Relaxed crystal structures

YScNi (P21/m), relaxed in r2SCAN:
{"group": "P2_1/m", "cell": {"a": 6.738, "b": 4.665, "c": 12.127, "beta": 90.92}, "sites": [["Y", "2e", 0.0081, 0.25, 0.2848], ["Y", "2e", 0.5201, 0.25, 0.383], ["Y", "2e", 0.6162, 0.25, 0.0869], ["Sc", "2e", 0.0364, 0.25, 0.9171], ["Sc", "2e", 0.137, 0.25, 0.5508], ["Sc", "2e", 0.6476, 0.25, 0.7825], ["Ni", "2e", 0.2149, 0.25, 0.1078], ["Ni", "2e", 0.2739, 0.25, 0.757], ["Ni", "2e", 0.7613, 0.25, 0.564]]}

Y2Ni5Cu5 (Pmmm), relaxed in r2SCAN:
{"group": "Pmmm", "cell": {"a": 3.925, "b": 4.938, "c": 8.529}, "sites": [["Y", "1a", 0, 0, 0], ["Y", "1g", 0, 0.5, 0.5], ["Ni", "1d", 0.5, 0, 0.5], ["Ni", "4v", 0.5, 0.2491, 0.2515], ["Cu", "1f", 0.5, 0.5, 0], ["Cu", "2q", 0, 0, 0.333], ["Cu", "2r", 0, 0.5, 0.1704]]}

Sc12Ni5Al (Immm), relaxed in r2SCAN:
{"group": "Immm", "cell": {"a": 8.687, "b": 8.768, "c": 9.187}, "sites": [["Sc", "8l", 0, 0.1942, 0.2233], ["Sc", "8m", 0.299, 0, 0.325], ["Sc", "8n", 0.2862, 0.1836, 0], ["Ni", "2a", 0, 0, 0], ["Ni", "4g", 0, 0.3547, 0], ["Ni", "4j", 0.5, 0, 0.1275], ["Al", "2c", 0.5, 0.5, 0]]}

Sc6Ni2Al (Immm), relaxed in r2SCAN:
{"group": "Immm", "cell": {"a": 8.778, "b": 8.791, "c": 9.257}, "sites": [["Sc", "8l", 0, 0.2048, 0.2353], ["Sc", "8m", 0.2974, 0, 0.3234], ["Sc", "8n", 0.2837, 0.185, 0], ["Al", "2a", 0, 0, 0], ["Ni", "4g", 0, 0.3503, 0], ["Ni", "4j", 0.5, 0, 0.1258], ["Al", "2c", 0.5, 0.5, 0]]}

Sc12Ni5Sb (Immm), relaxed in r2SCAN:
{"group": "Immm", "cell": {"a": 8.71, "b": 8.829, "c": 9.23}, "sites": [["Sc", "8l", 0, 0.1985, 0.2144], ["Sc", "8m", 0.3011, 0, 0.321], ["Sc", "8n", 0.2887, 0.1799, 0], ["Ni", "2a", 0, 0, 0], ["Ni", "4g", 0, 0.3596, 0], ["Ni", "4j", 0.5, 0, 0.1303], ["Sb", "2c", 0.5, 0.5, 0]]}

Sc3Ni2 (R-3), relaxed in r2SCAN:
{"group": "R-3", "cell": {"a": 7.954, "c": 14.798}, "sites": [["Sc", "3a", 0, 0, 0], ["Sc", "6c", 0, 0, 0.2087], ["Sc", "18f", 0.0137, 0.2513, 0.5928], ["Ni", "18f", 0.0205, 0.6081, 0.5645]]}

Sc3Ni2 (I4/mmm), relaxed in r2SCAN:
{"group": "I4/mmm", "cell": {"a": 3.153, "c": 17.812}, "sites": [["Sc", "2a", 0, 0, 0], ["Sc", "4e", 0, 0, 0.1743], ["Ni", "4e", 0, 0, 0.4104]]}
